Relaxed structures from a DFT study of interstitial Si at the Si core of the Frank partial of vacancy type in SiC (P63mc)

They can include metastable forms and reference structures, such as a clean host or a free molecule. Learned potentials proposed many of the starting structures, and made any amorphous part.

The defect in the perfect supercell (C384Si385, charge +3, net moment 1 μB), relaxed in r2SCAN:
769
Lattice="15.992 -20.1532 0 15.992 20.1532 0 0 0 12.3107" pbc="T T T"
C 17.774 -15.722 0
C 10.66 -13.221 -0.001
C 15.993 -13.218 0
C 21.323 -13.225 0
Si 14.215 -12.583 -0.001
C 8.885 -10.7 0
C 14.215 -10.696 0
C 19.546 -10.697 -0.001
Si 10.661 -10.073 -0.001
Si 15.992 -10.069 -0.001
Si 21.323 -10.075 0
C 10.662 -8.187 0
C 15.992 -8.185 0
C 21.322 -8.188 0
Si 7.112 -7.562 -0.001
Si 12.439 -7.554 0
Si 17.769 -7.554 0
Si 23.097 -7.561 0
C 7.111 -5.665 -0.001
C 12.439 -5.662 0
C 17.769 -5.662 0
C 23.099 -5.664 0
Si 10.665 -5.039 0
Si 15.992 -5.037 0
Si 21.318 -5.041 0
C 10.663 -3.151 0
C 15.992 -3.15 0
C 21.321 -3.151 -0.001
Si 8.891 -2.521 -0.001
Si 14.216 -2.519 0
Si 19.541 -2.52 0
C 3.543 -0.63 0.001
C 8.884 -0.626 0
C 14.215 -0.625 0
C 19.545 -0.626 0
C 30.228 -0.614 0.034
Si 5.347 0.002 0.001
Si 10.666 -0.002 0
Si 15.992 -0.002 0
Si 21.316 -0.001 -0.001
C 5.33 1.887 -0.001
C 10.661 1.886 0
C 15.992 1.886 0
C 21.322 1.887 0
Si 7.117 2.521 -0.001
Si 12.441 2.516 0
Si 17.767 2.516 0
Si 23.091 2.522 -0.001
C 7.108 4.413 0
C 12.438 4.411 0
C 17.769 4.411 0
C 23.099 4.413 0
Si 10.663 5.034 0
Si 15.991 5.032 0
Si 21.319 5.037 0
C 10.661 6.923 0
C 15.992 6.922 0
C 21.323 6.924 -0.001
Si 14.215 7.547 0
Si 8.885 7.554 0
Si 19.545 7.551 -0.001
Si 24.872 7.562 0
C 8.883 9.449 0
C 14.215 9.445 -0.001
C 19.547 9.447 -0.001
Si 10.659 10.065 -0.001
Si 15.993 10.059 -0.001
Si 21.325 10.069 -0.001
C 10.658 11.958 -0.001
C 17.778 14.475 -0.001
Si 15.103 -17.594 1.539
C 15.104 -15.726 1.539
Si 13.321 -15.094 1.539
Si 18.668 -15.094 1.539
C 13.326 -13.219 1.539
C 18.659 -13.218 1.539
Si 11.546 -12.586 1.539
Si 16.883 -12.583 1.539
C 11.55 -10.697 1.539
C 16.881 -10.696 1.539
C 22.21 -10.701 1.539
Si 7.996 -10.077 1.539
Si 13.326 -10.07 1.539
Si 18.659 -10.071 1.539
C 7.997 -8.189 1.539
C 13.327 -8.186 1.539
C 18.657 -8.186 1.539
C 23.987 -8.191 1.539
Si 9.775 -7.557 1.539
Si 15.104 -7.553 1.539
Si 20.433 -7.557 1.539
Si 25.76 -7.568 1.539
C 9.774 -5.663 1.539
C 15.104 -5.661 1.539
C 20.434 -5.663 1.539
C 25.764 -5.667 1.539
Si 8.002 -5.042 1.539
Si 13.328 -5.038 1.539
Si 18.655 -5.038 1.539
Si 23.98 -5.045 1.539
C 2.707 -3.177 1.539
C 7.998 -3.152 1.539
C 13.327 -3.15 1.539
C 18.657 -3.15 1.539
C 23.986 -3.152 1.539
C 29.289 -3.188 1.539
Si 6.231 -2.523 1.539
Si 11.553 -2.52 1.539
Si 16.879 -2.519 1.539
Si 22.202 -2.521 1.539
Si 27.507 -2.539 1.539
C 0.846 -0.614 1.539
C 6.218 -0.627 1.539
C 11.55 -0.626 1.539
C 16.88 -0.626 1.539
C 22.208 -0.626 1.539
C 27.496 -0.63 1.539
Si 2.722 0.023 1.539
Si 8.005 -0.001 1.539
Si 13.329 -0.002 1.539
Si 18.654 -0.002 1.539
Si 23.973 0.002 1.539
Si 29.138 0.137 1.539
C 2.658 1.892 1.539
C 7.996 1.886 1.539
C 13.327 1.886 1.539
C 18.657 1.886 1.539
C 23.986 1.888 1.539
C 29.305 1.943 1.539
Si 4.461 2.529 1.539
Si 9.778 2.518 1.539
Si 15.104 2.516 1.539
Si 20.43 2.518 1.539
Si 25.75 2.53 1.539
C 4.442 4.416 1.539
C 9.773 4.412 1.539
C 15.103 4.411 1.539
C 20.434 4.412 1.539
C 25.765 4.418 1.539
Si 8 5.038 1.539
Si 13.327 5.032 1.539
Si 18.655 5.033 1.539
Si 23.981 5.042 1.539
C 7.996 6.925 1.539
C 13.326 6.922 1.539
C 18.658 6.923 1.539
C 23.988 6.927 1.539
Si 11.55 7.55 1.539
Si 16.881 7.548 1.539
Si 6.222 7.56 1.539
Si 22.209 7.556 1.539
C 11.548 9.446 1.539
C 16.882 9.445 1.538
C 22.212 9.45 1.539
Si 7.995 10.072 1.539
Si 13.325 10.059 1.539
Si 18.66 10.062 1.539
C 13.325 11.955 1.539
C 18.662 11.955 1.539
Si 15.104 12.564 1.539
Si 20.444 12.579 1.539
C 15.104 14.473 1.538
C 20.447 14.479 1.539
Si 13.313 15.05 1.539
Si 18.68 15.068 1.539
Si 16.946 17.475 1.538
Si 15.102 18.952 1.539
C 30.228 -0.614 3.043
C 16 -18.21 3.089
Si 17.801 -17.594 3.087
C 17.774 -15.722 3.078
Si 15.996 -15.093 3.081
C 10.66 -13.221 3.078
C 15.993 -13.218 3.078
C 21.323 -13.225 3.077
Si 14.215 -12.583 3.078
Si 19.55 -12.586 3.079
C 8.885 -10.7 3.077
C 14.215 -10.696 3.078
C 19.546 -10.697 3.078
Si 10.661 -10.073 3.078
Si 15.992 -10.069 3.078
Si 21.323 -10.075 3.078
C 10.662 -8.187 3.078
C 15.992 -8.185 3.077
C 21.322 -8.188 3.077
Si 7.112 -7.562 3.078
Si 12.439 -7.554 3.078
Si 17.769 -7.554 3.078
Si 23.097 -7.561 3.078
C 7.111 -5.665 3.078
C 12.439 -5.662 3.077
C 17.769 -5.662 3.077
C 23.099 -5.664 3.077
Si 26.642 -5.055 3.079
Si 5.342 -5.049 3.08
Si 10.665 -5.039 3.078
Si 15.992 -5.037 3.077
Si 21.318 -5.041 3.078
C 5.338 -3.154 3.079
C 10.663 -3.151 3.077
C 15.992 -3.15 3.077
C 21.321 -3.151 3.078
C 26.647 -3.154 3.081
Si 3.577 -2.531 3.09
Si 8.891 -2.521 3.078
Si 14.216 -2.519 3.077
Si 19.541 -2.52 3.078
Si 24.859 -2.524 3.08
C 3.543 -0.63 3.076
C 8.884 -0.626 3.077
C 14.215 -0.625 3.077
C 19.545 -0.626 3.078
C 24.865 -0.627 3.081
Si 5.347 0.002 3.077
Si 10.666 -0.002 3.077
Si 15.992 -0.002 3.077
Si 21.316 -0.001 3.078
Si 26.614 0.01 3.094
C 5.33 1.887 3.078
C 10.661 1.886 3.077
C 15.992 1.886 3.077
C 21.322 1.887 3.078
C 26.649 1.892 3.079
Si 7.117 2.521 3.078
Si 12.441 2.516 3.077
Si 17.767 2.516 3.078
Si 23.091 2.522 3.078
Si 28.404 2.559 3.096
C 7.108 4.413 3.077
C 12.438 4.411 3.077
C 17.769 4.411 3.078
C 23.099 4.413 3.078
C 28.428 4.431 3.081
Si 5.338 5.044 3.079
Si 10.663 5.034 3.078
Si 15.991 5.032 3.078
Si 21.319 5.037 3.078
Si 26.642 5.053 3.079
C 10.661 6.923 3.077
C 15.992 6.922 3.078
C 21.323 6.924 3.078
Si 14.215 7.547 3.078
Si 8.885 7.554 3.078
Si 19.545 7.551 3.078
Si 24.872 7.562 3.078
C 8.883 9.449 3.077
C 14.215 9.445 3.078
C 19.547 9.447 3.078
Si 10.659 10.065 3.078
Si 15.993 10.059 3.078
Si 21.325 10.069 3.078
C 10.658 11.958 3.078
C 15.994 11.955 3.079
C 21.326 11.96 3.079
Si 12.432 12.57 3.08
Si 17.776 12.57 3.079
C 12.433 14.475 3.084
C 17.777 14.475 3.078
Si 16 15.05 3.087
C 16.006 16.965 3.101
Si 14.183 17.474 3.13
Si 16.083 -20.016 3.228
Si 15.098 -17.593 4.642
C 15.102 -15.722 4.62
Si 13.322 -15.093 4.621
Si 18.667 -15.099 4.621
C 13.326 -13.217 4.617
C 18.659 -13.22 4.617
Si 11.546 -12.586 4.617
Si 16.884 -12.584 4.618
C 11.55 -10.697 4.616
C 16.881 -10.696 4.616
C 22.211 -10.701 4.616
Si 7.997 -10.078 4.617
Si 13.326 -10.07 4.617
Si 18.658 -10.071 4.617
C 7.998 -8.19 4.617
C 13.327 -8.186 4.616
C 18.657 -8.186 4.616
C 23.986 -8.191 4.616
Si 9.775 -7.557 4.617
Si 15.104 -7.553 4.616
Si 20.433 -7.557 4.616
Si 25.76 -7.568 4.617
C 9.775 -5.663 4.617
C 15.104 -5.661 4.616
C 20.434 -5.663 4.616
C 25.762 -5.667 4.617
Si 8.002 -5.042 4.617
Si 13.328 -5.038 4.616
Si 18.655 -5.038 4.616
Si 23.98 -5.045 4.617
C 2.672 -3.155 4.618
C 7.999 -3.152 4.617
C 13.327 -3.15 4.616
C 18.657 -3.15 4.616
C 23.985 -3.153 4.618
Si 6.231 -2.523 4.619
Si 11.553 -2.52 4.616
Si 16.879 -2.519 4.616
Si 22.202 -2.521 4.617
Si 27.518 -2.531 4.623
C 6.217 -0.627 4.615
C 11.55 -0.626 4.616
C 16.88 -0.626 4.616
C 22.208 -0.626 4.618
C 27.549 -0.63 4.607
Si 2.702 0.011 4.634
Si 8.004 -0.001 4.615
Si 13.329 -0.002 4.616
Si 18.654 -0.002 4.617
Si 23.973 0.001 4.621
C 2.67 1.893 4.618
C 7.996 1.887 4.616
C 13.327 1.886 4.616
C 18.657 1.886 4.616
C 23.985 1.887 4.617
C 29.323 1.892 4.609
Si 4.458 2.529 4.62
Si 9.778 2.518 4.616
Si 15.104 2.516 4.616
Si 20.43 2.518 4.617
Si 25.75 2.528 4.622
C 4.444 4.417 4.617
C 9.773 4.412 4.616
C 15.103 4.411 4.616
C 20.434 4.412 4.616
C 25.764 4.416 4.617
Si 8 5.038 4.617
Si 13.327 5.032 4.616
Si 18.655 5.033 4.616
Si 23.981 5.042 4.617
C 7.996 6.925 4.616
C 13.326 6.922 4.616
C 18.658 6.923 4.617
C 23.988 6.927 4.616
Si 11.55 7.55 4.616
Si 16.881 7.548 4.617
Si 6.222 7.559 4.617
Si 22.209 7.556 4.617
C 11.549 9.447 4.616
C 16.882 9.446 4.617
C 22.212 9.45 4.617
Si 7.995 10.072 4.616
Si 13.326 10.059 4.617
Si 18.66 10.064 4.617
C 13.325 11.954 4.618
C 18.66 11.957 4.618
Si 15.103 12.569 4.621
Si 20.44 12.586 4.617
C 15.1 14.474 4.622
C 20.438 14.486 4.617
Si 13.316 15.066 4.63
Si 18.668 15.098 4.621
Si 16.9 17.613 4.639
C 29.297 -3.178 4.65
C 0.912 -0.63 4.652
Si 29.29 0.023 4.658
C 30.213 -0.63 6.147
Si 15.995 -20.141 6.182
C 15.994 -18.26 6.157
Si 17.778 -17.619 6.16
C 17.77 -15.733 6.155
Si 15.997 -15.096 6.16
C 10.662 -13.225 6.155
C 15.993 -13.219 6.156
C 21.323 -13.225 6.155
Si 14.215 -12.584 6.157
Si 19.55 -12.588 6.156
C 8.885 -10.701 6.155
C 14.216 -10.696 6.155
C 19.546 -10.698 6.155
Si 10.661 -10.073 6.155
Si 15.992 -10.069 6.155
Si 21.323 -10.076 6.155
C 10.662 -8.188 6.155
C 15.992 -8.185 6.155
C 21.322 -8.188 6.155
Si 7.111 -7.561 6.155
Si 12.439 -7.554 6.155
Si 17.768 -7.554 6.155
Si 23.096 -7.561 6.155
C 7.11 -5.665 6.155
C 12.439 -5.662 6.155
C 17.769 -5.662 6.155
C 23.098 -5.665 6.155
Si 26.643 -5.051 6.157
Si 5.339 -5.046 6.157
Si 10.665 -5.039 6.155
Si 15.991 -5.037 6.155
Si 21.318 -5.041 6.155
C 5.335 -3.153 6.156
C 10.663 -3.151 6.155
C 15.992 -3.15 6.155
C 21.321 -3.152 6.155
C 26.648 -3.155 6.158
Si 3.569 -2.525 6.161
Si 8.891 -2.521 6.155
Si 14.216 -2.519 6.155
Si 19.541 -2.52 6.155
Si 24.864 -2.524 6.157
C 3.564 -0.627 6.16
C 8.885 -0.626 6.154
C 14.215 -0.625 6.155
C 19.545 -0.626 6.156
C 24.879 -0.627 6.153
Si 5.348 0.002 6.159
Si 10.666 -0.002 6.155
Si 15.991 -0.002 6.155
Si 21.316 -0.001 6.156
Si 26.642 0.003 6.161
C 5.334 1.888 6.156
C 10.662 1.886 6.155
C 15.992 1.886 6.155
C 21.322 1.887 6.156
C 26.654 1.887 6.154
Si 7.117 2.521 6.156
Si 12.441 2.516 6.155
Si 17.767 2.516 6.155
Si 23.092 2.521 6.156
Si 28.419 2.531 6.163
C 7.109 4.414 6.155
C 12.438 4.411 6.155
C 17.769 4.411 6.155
C 23.099 4.413 6.155
C 28.431 4.416 6.155
Si 5.338 5.044 6.157
Si 10.663 5.034 6.155
Si 15.991 5.032 6.155
Si 21.319 5.036 6.155
Si 26.647 5.046 6.156
C 10.661 6.923 6.155
C 15.992 6.922 6.155
C 21.323 6.924 6.155
Si 14.216 7.548 6.155
Si 8.886 7.554 6.155
Si 19.546 7.551 6.155
Si 24.874 7.56 6.155
C 8.883 9.449 6.155
C 14.216 9.445 6.155
C 19.548 9.448 6.156
Si 10.659 10.066 6.155
Si 15.993 10.061 6.156
Si 21.325 10.071 6.156
C 10.658 11.958 6.156
C 15.994 11.956 6.157
C 21.325 11.962 6.156
Si 12.433 12.575 6.159
Si 17.772 12.582 6.156
C 12.432 14.476 6.162
C 17.77 14.485 6.155
Si 15.996 15.095 6.159
C 15.992 16.998 6.158
Si 14.218 17.62 6.17
Si 15.102 -17.617 7.694
C 15.105 -15.733 7.694
Si 13.326 -15.103 7.694
Si 18.665 -15.104 7.694
C 13.327 -13.223 7.694
C 18.659 -13.222 7.694
Si 11.548 -12.589 7.694
Si 16.884 -12.584 7.694
C 11.55 -10.699 7.694
C 16.881 -10.696 7.694
C 22.211 -10.701 7.694
Si 7.997 -10.078 7.694
Si 13.326 -10.07 7.694
Si 18.658 -10.071 7.694
C 7.997 -8.19 7.694
C 13.327 -8.186 7.694
C 18.657 -8.186 7.694
C 23.986 -8.191 7.694
Si 9.775 -7.557 7.694
Si 15.104 -7.553 7.694
Si 20.433 -7.557 7.694
Si 25.759 -7.567 7.694
C 9.775 -5.663 7.694
C 15.104 -5.662 7.694
C 20.433 -5.663 7.694
C 25.761 -5.667 7.694
Si 8.002 -5.042 7.694
Si 13.328 -5.038 7.694
Si 18.655 -5.038 7.694
Si 23.98 -5.044 7.694
C 2.668 -3.153 7.694
C 7.999 -3.152 7.694
C 13.327 -3.15 7.694
C 18.657 -3.151 7.694
C 23.985 -3.153 7.694
C 29.316 -3.156 7.694
Si 6.231 -2.522 7.694
Si 11.553 -2.52 7.694
Si 16.879 -2.519 7.694
Si 22.203 -2.521 7.694
Si 27.533 -2.526 7.694
C 0.894 -0.628 7.694
C 6.225 -0.627 7.694
C 11.549 -0.626 7.694
C 16.88 -0.626 7.694
C 22.212 -0.626 7.694
C 27.544 -0.628 7.694
Si 2.679 0.006 7.694
Si 8.006 -0.001 7.694
Si 13.328 -0.002 7.694
Si 18.654 -0.002 7.694
Si 23.982 0 7.694
Si 29.306 0.005 7.694
C 2.668 1.89 7.694
C 7.998 1.887 7.694
C 13.326 1.886 7.694
C 18.657 1.886 7.694
C 23.988 1.887 7.694
C 29.321 1.888 7.694
Si 4.453 2.526 7.694
Si 9.778 2.518 7.694
Si 15.104 2.516 7.694
Si 20.43 2.518 7.694
Si 25.756 2.524 7.694
C 4.443 4.416 7.694
C 9.773 4.412 7.694
C 15.103 4.41 7.694
C 20.434 4.412 7.694
C 25.765 4.414 7.694
Si 8.001 5.038 7.694
Si 13.327 5.032 7.694
Si 18.655 5.033 7.694
Si 23.983 5.04 7.694
C 7.996 6.925 7.694
C 13.326 6.922 7.694
C 18.658 6.923 7.694
C 23.989 6.926 7.694
Si 16.881 7.548 7.694
Si 6.222 7.56 7.694
Si 11.55 7.55 7.694
Si 22.21 7.556 7.694
C 11.549 9.447 7.694
C 16.882 9.446 7.694
C 22.213 9.45 7.694
Si 7.995 10.072 7.694
Si 13.327 10.061 7.694
Si 18.659 10.066 7.694
C 13.327 11.955 7.694
C 18.659 11.96 7.694
Si 15.103 12.579 7.694
Si 20.438 12.588 7.694
C 15.103 14.483 7.694
C 20.436 14.487 7.694
Si 13.324 15.096 7.694
Si 18.665 15.103 7.694
Si 16.891 17.625 7.694
Si 15.995 -20.141 9.206
C 15.994 -18.26 9.231
Si 17.778 -17.619 9.227
C 17.77 -15.733 9.233
Si 15.997 -15.096 9.228
C 10.662 -13.225 9.233
C 15.993 -13.219 9.232
C 21.323 -13.225 9.232
Si 14.215 -12.584 9.231
Si 19.55 -12.588 9.232
C 8.885 -10.701 9.233
C 14.216 -10.696 9.232
C 19.546 -10.698 9.232
Si 10.661 -10.073 9.232
Si 15.992 -10.069 9.232
Si 21.323 -10.076 9.233
C 10.662 -8.188 9.232
C 15.992 -8.185 9.233
C 21.322 -8.188 9.233
Si 7.111 -7.561 9.232
Si 12.439 -7.554 9.233
Si 17.768 -7.554 9.233
Si 23.096 -7.561 9.232
C 7.11 -5.665 9.232
C 12.439 -5.662 9.233
C 17.769 -5.662 9.233
C 23.098 -5.665 9.233
Si 26.643 -5.051 9.23
Si 5.339 -5.046 9.231
Si 10.665 -5.039 9.232
Si 15.991 -5.037 9.233
Si 21.318 -5.041 9.233
C 5.335 -3.153 9.232
C 10.663 -3.151 9.233
C 15.992 -3.15 9.233
C 21.321 -3.152 9.232
C 26.648 -3.155 9.23
Si 3.569 -2.525 9.227
Si 8.891 -2.521 9.232
Si 14.216 -2.519 9.233
Si 19.541 -2.52 9.232
Si 24.864 -2.524 9.231
C 3.564 -0.627 9.227
C 8.885 -0.626 9.234
C 14.215 -0.625 9.233
C 19.545 -0.626 9.232
C 24.879 -0.627 9.235
C 30.213 -0.63 9.241
Si 5.348 0.002 9.229
Si 10.666 -0.002 9.233
Si 15.991 -0.002 9.233
Si 21.316 -0.001 9.231
Si 26.643 0.003 9.227
C 5.334 1.888 9.232
C 10.662 1.886 9.233
C 15.992 1.886 9.233
C 21.322 1.887 9.232
C 26.654 1.887 9.234
Si 7.117 2.521 9.232
Si 12.441 2.516 9.233
Si 17.767 2.516 9.233
Si 23.092 2.521 9.232
Si 28.419 2.531 9.225
C 7.109 4.414 9.232
C 12.438 4.411 9.233
C 17.769 4.411 9.233
C 23.099 4.413 9.232
C 28.431 4.416 9.233
Si 5.338 5.044 9.231
Si 10.663 5.034 9.233
Si 15.991 5.032 9.233
Si 21.319 5.036 9.232
Si 26.647 5.046 9.232
C 10.661 6.923 9.233
C 15.992 6.922 9.233
C 21.323 6.924 9.232
Si 14.216 7.548 9.232
Si 8.886 7.554 9.233
Si 19.546 7.551 9.232
Si 24.874 7.56 9.232
C 8.883 9.449 9.233
C 14.216 9.445 9.232
C 19.548 9.448 9.232
Si 10.659 10.066 9.232
Si 15.993 10.061 9.232
Si 21.325 10.071 9.232
C 10.658 11.958 9.232
C 15.994 11.956 9.231
C 21.325 11.962 9.232
Si 12.433 12.575 9.229
Si 17.772 12.582 9.232
C 12.431 14.477 9.225
C 17.77 14.485 9.232
Si 15.996 15.095 9.229
C 15.992 16.998 9.229
Si 14.218 17.62 9.218
Si 15.098 -17.593 10.745
C 29.298 -3.178 10.738
C 0.912 -0.63 10.736
Si 29.29 0.023 10.73
Si 16.9 17.613 10.749
C 15.102 -15.722 10.768
Si 13.322 -15.093 10.767
Si 18.667 -15.099 10.766
C 13.326 -13.217 10.77
C 18.659 -13.22 10.771
Si 11.546 -12.586 10.771
Si 16.884 -12.584 10.77
C 11.55 -10.697 10.771
C 16.881 -10.696 10.771
C 22.211 -10.701 10.772
Si 7.997 -10.078 10.771
Si 13.326 -10.07 10.771
Si 18.658 -10.071 10.771
C 7.998 -8.19 10.771
C 13.327 -8.186 10.771
C 18.657 -8.186 10.771
C 23.986 -8.191 10.771
Si 9.775 -7.557 10.771
Si 15.104 -7.553 10.771
Si 20.433 -7.557 10.771
Si 25.76 -7.568 10.771
C 9.775 -5.663 10.771
C 15.104 -5.661 10.772
C 20.434 -5.663 10.772
C 25.762 -5.667 10.77
Si 8.002 -5.042 10.771
Si 13.328 -5.038 10.771
Si 18.655 -5.038 10.772
Si 23.98 -5.045 10.771
C 2.672 -3.154 10.77
C 7.999 -3.152 10.771
C 13.327 -3.15 10.772
C 18.657 -3.15 10.771
C 23.985 -3.153 10.77
Si 6.231 -2.523 10.769
Si 11.553 -2.52 10.772
Si 16.879 -2.519 10.771
Si 22.202 -2.521 10.771
Si 27.518 -2.531 10.765
C 6.217 -0.627 10.773
C 11.55 -0.626 10.772
C 16.88 -0.626 10.771
C 22.208 -0.626 10.77
C 27.549 -0.63 10.781
Si 2.702 0.011 10.754
Si 8.004 -0.001 10.772
Si 13.329 -0.002 10.772
Si 18.654 -0.002 10.771
Si 23.973 0.001 10.767
C 2.67 1.893 10.77
C 7.996 1.887 10.772
C 13.327 1.886 10.772
C 18.657 1.886 10.771
C 23.985 1.887 10.771
C 29.323 1.892 10.778
Si 4.458 2.529 10.768
Si 9.778 2.518 10.772
Si 15.104 2.516 10.772
Si 20.43 2.518 10.771
Si 25.75 2.528 10.766
C 4.444 4.417 10.771
C 9.773 4.412 10.772
C 15.103 4.411 10.772
C 20.434 4.412 10.771
C 25.764 4.416 10.771
Si 8 5.038 10.771
Si 13.327 5.032 10.771
Si 18.655 5.033 10.771
Si 23.981 5.042 10.771
C 7.996 6.925 10.772
C 13.326 6.922 10.771
C 18.658 6.923 10.771
C 23.988 6.927 10.771
Si 11.55 7.55 10.771
Si 16.881 7.548 10.771
Si 6.222 7.559 10.771
Si 22.209 7.556 10.771
C 11.549 9.447 10.771
C 16.882 9.446 10.771
C 22.212 9.45 10.771
Si 7.995 10.072 10.771
Si 13.326 10.059 10.77
Si 18.66 10.064 10.77
C 13.325 11.954 10.769
C 18.66 11.957 10.77
Si 15.103 12.569 10.767
Si 20.44 12.586 10.771
C 15.1 14.474 10.765
C 20.438 14.486 10.771
Si 13.316 15.066 10.758
Si 18.667 15.098 10.767
Si 16.083 -20.016 12.16
C 16 -18.21 12.299
Si 17.801 -17.594 12.301
Si 15.996 -15.093 12.307
Si 19.55 -12.586 12.309
Si 26.642 -5.055 12.309
Si 5.342 -5.049 12.308
C 5.338 -3.154 12.309
C 26.647 -3.154 12.307
Si 3.577 -2.531 12.298
Si 24.859 -2.524 12.308
C 24.865 -0.627 12.307
Si 26.614 0.01 12.293
C 26.649 1.892 12.309
Si 28.404 2.559 12.292
C 28.428 4.431 12.307
Si 5.338 5.044 12.309
Si 26.642 5.053 12.309
C 15.994 11.955 12.309
C 21.326 11.96 12.309
Si 12.432 12.57 12.307
Si 17.776 12.57 12.309
C 12.433 14.475 12.304
Si 16 15.05 12.301
C 16.006 16.965 12.286
Si 14.183 17.474 12.258
